Relaxed structures from a DFT study of SiMe3(OH) adsorbed on bare anatase TiO2(101)

They can include metastable forms and reference structures, such as a clean host or a free molecule. Learned potentials proposed many of the starting structures, and made any amorphous part.

A slab (C3H10O97SiTi48), relaxed in r2SCAN+rVV10 with the first 36 atoms held:
159
Lattice="11.3252 0 0 0 10.2475 0 0 0 34" pbc="T T F"
O 3.773 1.525 5
O 7.548 1.525 5
O 11.323 1.525 5
O 1.885 6.649 5
O 5.661 6.649 5
O 9.436 6.649 5
O 1.886 3.627 5.66
O 5.661 3.627 5.66
O 9.436 3.627 5.66
O 3.773 8.751 5.66
O 7.548 8.751 5.66
O 11.323 8.751 5.66
Ti 3.774 3.12 5.878
Ti 7.549 3.12 5.878
Ti 11.324 3.12 5.878
Ti 1.886 8.243 5.878
Ti 5.661 8.243 5.878
Ti 9.436 8.243 5.878
Ti 3.773 0.345 6.408
Ti 7.548 0.345 6.408
Ti 11.323 0.345 6.408
O 3.773 5.083 6.402
O 7.548 5.083 6.402
O 11.323 5.083 6.402
Ti 1.885 5.469 6.408
Ti 5.66 5.469 6.408
Ti 9.435 5.469 6.408
O 1.886 10.207 6.402
O 5.661 10.207 6.402
O 9.436 10.207 6.402
O 3.773 2.171 7.378
O 7.549 2.171 7.378
O 11.324 2.171 7.378
O 1.886 7.295 7.378
O 5.661 7.295 7.378
O 9.436 7.295 7.378
O 1.885 5.044 8.449
O 5.661 5.044 8.449
O 9.436 5.042 8.448
O 0 10.162 8.453
O 3.774 10.158 8.461
O 7.547 10.162 8.453
Ti 3.773 1.655 9.321
Ti 7.549 1.668 9.322
Ti 11.323 1.668 9.321
Ti 1.887 6.797 9.319
Ti 5.66 6.797 9.318
Ti 9.436 6.796 9.32
O 1.886 2.066 9.372
O 5.66 2.065 9.37
O 9.436 2.068 9.369
O -0.001 7.195 9.37
O 3.774 7.195 9.373
O 7.548 7.196 9.37
O 3.773 3.565 9.931
O 7.548 3.565 9.936
O 11.324 3.565 9.937
Ti 1.889 3.947 9.984
Ti 5.657 3.945 9.982
Ti 9.436 3.95 9.985
O 1.887 8.688 9.953
O 5.66 8.687 9.954
O 9.436 8.688 9.95
Ti 3.773 9.071 10.02
Ti 7.548 9.076 9.995
Ti 11.324 9.076 9.995
O 7.55 0.61 10.845
O 11.32 0.609 10.845
O 1.892 5.736 10.844
O 5.656 5.734 10.843
O 9.435 5.733 10.84
O 3.773 0.605 10.852
O 1.891 3.53 11.945
O 5.656 3.529 11.945
O 9.435 3.531 11.953
O 3.772 8.642 11.995
O 0.005 8.652 11.966
O 7.544 8.655 11.967
Ti 3.772 0.163 12.824
Ti 7.549 0.188 12.818
Ti 11.321 0.188 12.816
Ti 1.888 5.323 12.798
Ti 5.66 5.324 12.793
Ti 9.436 5.317 12.805
O 1.886 0.569 12.858
O 5.659 0.569 12.859
O 9.435 0.57 12.865
O -0.001 5.709 12.852
O 3.774 5.701 12.881
O 7.548 5.706 12.856
O 3.773 2.069 13.43
O 7.549 2.07 13.422
O 11.321 2.07 13.422
O 9.435 7.198 13.425
Ti 1.889 2.462 13.46
Ti 5.656 2.461 13.46
Ti 9.436 2.474 13.477
O 1.887 7.186 13.474
O 5.662 7.187 13.459
Ti 7.549 7.596 13.491
Ti 11.322 7.594 13.492
Ti 3.774 7.582 13.568
O 1.868 4.218 14.328
O 5.677 4.217 14.327
O 9.44 4.227 14.342
O 0 9.356 14.359
O 3.771 9.358 14.381
O 7.54 9.356 14.361
O 1.88 1.977 15.41
O 5.675 1.973 15.417
O 9.433 1.977 15.43
O 7.577 7.115 15.433
O 11.275 7.113 15.433
O 3.795 7.115 15.505
Ti 1.897 3.836 16.331
Ti 5.662 3.836 16.321
O 3.778 4.223 16.313
Ti 9.44 3.803 16.39
O 7.557 4.192 16.369
O 11.319 4.197 16.377
Ti 3.767 8.91 16.422
Ti 7.536 8.942 16.407
Ti 11.323 8.943 16.4
O 1.884 9.328 16.408
O 5.652 9.332 16.424
O 9.429 9.332 16.412
Ti 9.431 1.034 16.931
Ti 1.89 1.053 16.92
Ti 5.644 1.058 16.932
Ti 7.562 6.156 16.924
Ti 11.312 6.156 16.926
O 1.867 5.676 17.06
O 5.691 5.655 17.102
Ti 3.778 6.137 17.078
O 0 0.54 17.158
O 3.767 0.543 17.163
O 7.536 0.545 17.167
O 9.434 5.638 17.176
O 9.44 2.635 17.809
O 1.922 2.667 17.779
O 5.583 2.682 17.787
O 0.006 7.761 17.807
O 7.54 7.754 17.809
O 3.748 7.777 17.873
H 4.166 4.167 18.811
O 3.782 5.041 18.985
H 0.738 4.424 19.379
H 0.806 6.207 19.602
C 1.054 5.237 20.04
Si 2.873 5.125 20.421
H 3.345 7.519 20.607
H 2.948 2.687 20.738
H 0.479 5.148 20.966
C 3.271 3.552 21.324
C 3.456 6.662 21.275
H 4.342 3.455 21.514
H 4.509 6.589 21.552
H 2.877 6.86 22.18
H 2.756 3.508 22.286

A slab (C3H10O97SiTi48), relaxed in r2SCAN+rVV10 with the first 36 atoms held:
159
Lattice="11.3252 0 0 0 10.2475 0 0 0 34" pbc="T T F"
O 3.773 1.525 5
O 7.548 1.525 5
O 11.323 1.525 5
O 1.885 6.649 5
O 5.661 6.649 5
O 9.436 6.649 5
O 1.886 3.627 5.66
O 5.661 3.627 5.66
O 9.436 3.627 5.66
O 3.773 8.751 5.66
O 7.548 8.751 5.66
O 11.323 8.751 5.66
Ti 3.774 3.12 5.878
Ti 7.549 3.12 5.878
Ti 11.324 3.12 5.878
Ti 1.886 8.243 5.878
Ti 5.661 8.243 5.878
Ti 9.436 8.243 5.878
Ti 3.773 0.345 6.408
Ti 7.548 0.345 6.408
Ti 11.323 0.345 6.408
O 3.773 5.083 6.402
O 7.548 5.083 6.402
O 11.323 5.083 6.402
Ti 1.885 5.469 6.408
Ti 5.66 5.469 6.408
Ti 9.435 5.469 6.408
O 1.886 10.207 6.402
O 5.661 10.207 6.402
O 9.436 10.207 6.402
O 3.773 2.171 7.378
O 7.549 2.171 7.378
O 11.324 2.171 7.378
O 1.886 7.295 7.378
O 5.661 7.295 7.378
O 9.436 7.295 7.378
O 1.886 5.044 8.449
O 5.66 5.042 8.448
O 9.435 5.044 8.449
O 3.772 10.162 8.453
O 7.549 10.162 8.453
O 11.323 10.158 8.461
Ti 3.774 1.668 9.322
Ti 7.548 1.668 9.321
Ti 11.323 1.655 9.321
Ti 1.885 6.798 9.318
Ti 5.661 6.796 9.32
Ti 9.437 6.797 9.319
O 1.885 2.066 9.371
O 5.661 2.068 9.369
O 9.436 2.066 9.371
O 3.772 7.196 9.37
O 7.549 7.196 9.37
O 11.324 7.195 9.373
O 3.773 3.565 9.936
O 7.548 3.565 9.937
O 11.323 3.565 9.931
Ti 1.882 3.946 9.982
Ti 9.439 3.947 9.984
Ti 5.661 3.95 9.985
O 1.885 8.688 9.954
O 5.661 8.689 9.95
O 9.437 8.688 9.953
Ti 3.773 9.077 9.995
Ti 7.549 9.076 9.995
Ti 11.323 9.071 10.02
O 3.775 0.61 10.845
O 7.545 0.609 10.845
O 1.881 5.734 10.843
O 5.66 5.733 10.84
O 9.441 5.736 10.844
O 11.323 0.605 10.852
O 1.88 3.529 11.945
O 9.441 3.531 11.945
O 5.66 3.531 11.954
O 11.322 8.642 11.995
O 3.769 8.655 11.967
O 7.555 8.653 11.966
Ti 3.773 0.188 12.818
Ti 7.545 0.188 12.816
Ti 11.322 0.163 12.824
Ti 1.884 5.324 12.793
Ti 5.66 5.317 12.805
Ti 9.438 5.323 12.798
O 1.883 0.569 12.859
O 5.66 0.571 12.865
O 9.436 0.569 12.858
O 3.772 5.706 12.856
O 7.549 5.709 12.852
O 11.323 5.701 12.881
O 3.774 2.071 13.422
O 7.546 2.07 13.422
O 11.323 2.069 13.43
O 5.659 7.198 13.425
Ti 1.88 2.462 13.461
Ti 5.66 2.474 13.477
Ti 9.439 2.462 13.46
O 1.886 7.188 13.459
O 9.436 7.186 13.474
Ti 3.774 7.597 13.491
Ti 7.547 7.595 13.492
Ti -0.001 7.582 13.568
O 1.901 4.218 14.328
O 5.664 4.227 14.342
O 9.418 4.219 14.328
O 3.764 9.357 14.361
O 7.549 9.356 14.359
O 11.321 9.358 14.381
O 1.899 1.973 15.417
O 5.657 1.978 15.43
O 9.43 1.978 15.41
O 3.801 7.116 15.433
O 7.499 7.114 15.433
O 0.019 7.115 15.505
Ti 1.886 3.836 16.322
Ti 9.446 3.837 16.331
O 0.002 4.223 16.315
Ti 5.664 3.804 16.39
O 3.781 4.193 16.369
O 7.543 4.198 16.377
Ti 3.76 8.942 16.407
Ti 7.548 8.943 16.399
Ti 11.316 8.911 16.421
O 1.877 9.333 16.424
O 5.653 9.333 16.412
O 9.434 9.328 16.407
Ti 5.655 1.034 16.931
Ti 1.869 1.058 16.933
Ti 9.44 1.054 16.92
Ti 3.786 6.156 16.924
Ti 7.536 6.156 16.926
O 1.915 5.655 17.103
O 9.416 5.677 17.059
Ti 0.002 6.138 17.078
O 3.76 0.546 17.167
O 7.549 0.541 17.158
O 11.316 0.543 17.163
O 5.659 5.639 17.176
O 5.664 2.636 17.809
O 1.808 2.682 17.788
O 9.471 2.667 17.779
O 3.764 7.755 17.809
O 7.556 7.762 17.806
O 11.297 7.779 17.873
H 0.381 4.169 18.814
O 0.002 5.045 18.987
H 8.282 4.423 19.377
H 8.345 6.207 19.597
C 8.595 5.238 20.036
Si 10.413 5.135 20.42
H 10.874 7.532 20.597
H 10.492 2.698 20.755
H 8.019 5.15 20.962
C 10.813 3.567 21.334
C 10.99 6.677 21.268
H 0.559 3.474 21.525
H 0.719 6.611 21.544
H 10.41 6.875 22.173
H 10.299 3.531 22.297

A slab (C3H10O97SiTi48), relaxed in r2SCAN+rVV10 with the first 36 atoms held:
159
Lattice="11.3252 0 0 0 10.2475 0 0 0 34" pbc="T T F"
O 3.773 1.525 5
O 7.548 1.525 5
O 11.323 1.525 5
O 1.885 6.649 5
O 5.661 6.649 5
O 9.436 6.649 5
O 1.886 3.627 5.66
O 5.661 3.627 5.66
O 9.436 3.627 5.66
O 3.773 8.751 5.66
O 7.548 8.751 5.66
O 11.323 8.751 5.66
Ti 3.774 3.12 5.878
Ti 7.549 3.12 5.878
Ti 11.324 3.12 5.878
Ti 1.886 8.243 5.878
Ti 5.661 8.243 5.878
Ti 9.436 8.243 5.878
Ti 3.773 0.345 6.408
Ti 7.548 0.345 6.408
Ti 11.323 0.345 6.408
O 3.773 5.083 6.402
O 7.548 5.083 6.402
O 11.323 5.083 6.402
Ti 1.885 5.469 6.408
Ti 5.66 5.469 6.408
Ti 9.435 5.469 6.408
O 1.886 10.207 6.402
O 5.661 10.207 6.402
O 9.436 10.207 6.402
O 3.773 2.171 7.378
O 7.549 2.171 7.378
O 11.324 2.171 7.378
O 1.886 7.295 7.378
O 5.661 7.295 7.378
O 9.436 7.295 7.378
O 3.774 10.167 8.449
O 7.548 10.165 8.448
O 11.323 10.167 8.449
O 1.885 5.034 8.461
O 5.659 5.038 8.452
O 9.437 5.038 8.452
Ti 0 1.673 9.318
Ti 3.772 1.673 9.319
Ti 7.548 1.672 9.32
Ti 1.886 6.778 9.321
Ti 5.661 6.792 9.322
Ti 9.435 6.791 9.322
O 1.885 2.071 9.373
O 5.66 2.072 9.37
O 9.437 2.072 9.371
O 0 7.189 9.37
O 3.773 7.189 9.371
O 7.548 7.191 9.369
O 1.886 8.688 9.93
O 5.661 8.688 9.937
O 9.436 8.688 9.936
O -0.001 3.564 9.954
O 3.772 3.564 9.953
O 7.548 3.565 9.95
Ti 1.886 3.947 10.02
Ti 5.66 3.952 9.995
Ti 9.436 3.952 9.995
Ti 0.002 9.069 9.982
Ti 3.77 9.07 9.983
Ti 7.549 9.074 9.985
O 0.003 0.61 10.843
O 3.768 0.612 10.843
O 7.549 0.609 10.84
O 5.664 5.732 10.845
O 9.434 5.733 10.845
O 1.886 5.728 10.852
O 0.004 8.652 11.944
O 3.768 8.654 11.945
O 1.887 3.517 11.996
O 5.654 3.528 11.966
O 9.44 3.53 11.966
O 7.549 8.654 11.953
Ti 0 0.199 12.792
Ti 3.771 0.198 12.798
Ti 7.548 0.193 12.805
Ti 1.887 5.285 12.825
Ti 5.663 5.31 12.816
Ti 9.435 5.311 12.818
O 1.885 0.576 12.881
O 5.66 0.585 12.852
O 9.436 0.582 12.855
O 0.001 5.691 12.858
O 3.773 5.692 12.858
O 7.549 5.693 12.865
O 7.549 2.074 13.425
O 1.886 7.192 13.43
O 5.663 7.192 13.422
O 9.435 7.193 13.421
O 3.772 2.061 13.474
O 11.323 2.063 13.459
Ti 5.662 2.47 13.492
Ti 9.435 2.472 13.491
Ti 0.004 7.584 13.459
Ti 3.77 7.585 13.46
Ti 7.549 7.597 13.477
Ti 1.885 2.458 13.569
O 3.793 9.341 14.327
O 7.544 9.35 14.342
O 11.306 9.34 14.326
O 1.888 4.233 14.382
O 5.66 4.231 14.359
O 9.445 4.232 14.361
O 5.708 1.988 15.433
O 9.407 1.991 15.433
O 3.779 7.1 15.409
O 7.552 7.1 15.429
O 11.309 7.095 15.416
O 1.865 1.99 15.506
Ti 3.762 8.958 16.331
Ti 11.323 8.959 16.318
O 1.882 9.346 16.309
Ti 1.892 3.785 16.423
Ti 5.661 3.818 16.4
Ti 9.449 3.817 16.407
O 0.007 4.208 16.424
O 3.775 4.202 16.409
O 7.556 4.207 16.412
Ti 7.544 8.926 16.39
O 5.665 9.32 16.376
O 9.427 9.315 16.368
Ti 5.672 1.031 16.925
Ti 9.423 1.031 16.923
Ti 0.015 6.181 16.932
Ti 3.769 6.175 16.919
Ti 7.554 6.157 16.931
O 11.294 0.53 17.1
O 3.792 0.55 17.062
Ti 1.882 1.011 17.079
O 7.55 0.513 17.176
O 1.893 5.666 17.163
O 5.66 5.663 17.158
O 9.449 5.668 17.167
O 5.653 2.636 17.807
O 9.445 2.63 17.808
O 0.079 7.806 17.786
O 3.738 7.789 17.778
O 7.544 7.758 17.808
O 1.911 2.651 17.875
H 1.47 9.285 18.8
O 1.869 10.153 18.979
H 4.923 9.566 19.38
H 4.814 1.098 19.611
C 4.588 0.12 20.045
Si 2.772 10.211 20.42
H 2.254 2.342 20.674
H 2.739 7.765 20.664
H 5.162 0.04 20.972
C 2.158 1.464 21.318
C 2.399 8.605 21.275
H 1.329 8.484 21.458
H 1.105 1.363 21.589
H 2.731 1.648 22.229
H 2.911 8.543 22.238

A slab (C3H10O97SiTi48), relaxed in r2SCAN+rVV10 with the first 36 atoms held:
159
Lattice="11.3252 0 0 0 10.2475 0 0 0 34" pbc="T T F"
O 3.773 1.525 5
O 7.548 1.525 5
O 11.323 1.525 5
O 1.885 6.649 5
O 5.661 6.649 5
O 9.436 6.649 5
O 1.886 3.627 5.66
O 5.661 3.627 5.66
O 9.436 3.627 5.66
O 3.773 8.751 5.66
O 7.548 8.751 5.66
O 11.323 8.751 5.66
Ti 3.774 3.12 5.878
Ti 7.549 3.12 5.878
Ti 11.324 3.12 5.878
Ti 1.886 8.243 5.878
Ti 5.661 8.243 5.878
Ti 9.436 8.243 5.878
Ti 3.773 0.345 6.408
Ti 7.548 0.345 6.408
Ti 11.323 0.345 6.408
O 3.773 5.083 6.402
O 7.548 5.083 6.402
O 11.323 5.083 6.402
Ti 1.885 5.469 6.408
Ti 5.66 5.469 6.408
Ti 9.435 5.469 6.408
O 1.886 10.207 6.402
O 5.661 10.207 6.402
O 9.436 10.207 6.402
O 3.773 2.171 7.378
O 7.549 2.171 7.378
O 11.324 2.171 7.378
O 1.886 7.295 7.378
O 5.661 7.295 7.378
O 9.436 7.295 7.378
O 1.886 5.044 8.449
O 5.661 5.042 8.448
O 9.435 5.044 8.449
O 3.772 10.162 8.453
O 7.55 10.162 8.453
O 11.324 10.159 8.461
Ti 3.774 1.669 9.322
Ti 7.548 1.669 9.321
Ti 11.323 1.655 9.321
Ti 1.885 6.798 9.319
Ti 5.661 6.796 9.32
Ti 9.437 6.797 9.319
O 1.885 2.066 9.371
O 5.661 2.069 9.369
O 9.437 2.066 9.371
O 3.773 7.196 9.37
O 7.549 7.196 9.37
O 11.324 7.196 9.373
O 3.773 3.565 9.936
O 7.549 3.565 9.937
O 11.323 3.565 9.931
Ti 1.882 3.946 9.983
Ti 9.44 3.947 9.984
Ti 5.661 3.951 9.985
O 1.885 8.688 9.954
O 5.661 8.689 9.95
O 9.437 8.688 9.953
Ti 3.773 9.077 9.995
Ti 7.549 9.076 9.995
Ti 11.324 9.071 10.02
O 3.775 0.61 10.845
O 7.545 0.61 10.845
O 1.881 5.735 10.843
O 5.66 5.733 10.84
O 9.442 5.736 10.844
O 11.323 0.605 10.852
O 1.881 3.529 11.946
O 9.441 3.531 11.946
O 5.66 3.532 11.954
O 11.322 8.643 11.995
O 3.769 8.655 11.966
O 7.555 8.653 11.966
Ti 3.774 0.189 12.818
Ti 7.546 0.189 12.816
Ti 11.322 0.164 12.824
Ti 1.885 5.324 12.794
Ti 5.661 5.318 12.806
Ti 9.438 5.324 12.799
O 1.884 0.57 12.859
O 5.66 0.572 12.865
O 9.437 0.57 12.858
O 3.773 5.706 12.856
O 7.55 5.709 12.852
O 11.324 5.702 12.88
O 3.774 2.071 13.422
O 7.547 2.071 13.423
O 11.324 2.07 13.431
O 5.66 7.199 13.424
Ti 1.881 2.462 13.461
Ti 5.661 2.475 13.477
Ti 9.44 2.463 13.461
O 1.887 7.188 13.459
O 9.437 7.187 13.474
Ti 3.774 7.597 13.491
Ti 7.547 7.595 13.491
Ti 0 7.583 13.567
O 1.901 4.218 14.328
O 5.665 4.228 14.343
O 9.419 4.22 14.329
O 3.765 9.357 14.361
O 7.55 9.357 14.359
O 11.322 9.359 14.38
O 1.899 1.974 15.418
O 5.658 1.978 15.43
O 9.43 1.979 15.411
O 3.802 7.117 15.433
O 7.5 7.114 15.433
O 0.019 7.116 15.505
Ti 1.887 3.837 16.324
Ti 9.446 3.837 16.332
O 0.003 4.224 16.318
Ti 5.664 3.804 16.391
O 3.781 4.193 16.369
O 7.544 4.198 16.378
Ti 3.761 8.943 16.407
Ti 7.549 8.944 16.399
Ti 11.317 8.913 16.42
O 1.878 9.333 16.423
O 5.654 9.334 16.411
O 9.434 9.329 16.407
Ti 5.656 1.035 16.932
Ti 1.87 1.058 16.933
Ti 9.441 1.054 16.921
Ti 3.787 6.157 16.924
Ti 7.537 6.157 16.925
O 1.915 5.657 17.103
O 9.416 5.678 17.06
Ti 0.003 6.139 17.078
O 3.761 0.546 17.167
O 7.55 0.541 17.159
O 11.317 0.544 17.163
O 5.659 5.639 17.176
O 5.665 2.636 17.809
O 1.81 2.682 17.788
O 9.472 2.668 17.78
O 3.765 7.756 17.808
O 7.557 7.763 17.806
O 11.298 7.78 17.872
H 0.366 4.173 18.822
O 0 5.056 18.991
H 8.295 4.416 19.392
H 8.329 6.202 19.599
C 8.595 5.24 20.046
Si 10.417 5.172 20.426
H 10.847 7.579 20.535
H 10.529 2.745 20.833
H 8.022 5.15 20.973
C 10.977 6.745 21.229
C 10.841 3.637 21.383
H 0.709 6.699 21.5
H 0.589 3.564 21.572
H 10.4 6.959 22.131
H 10.33 3.624 22.348
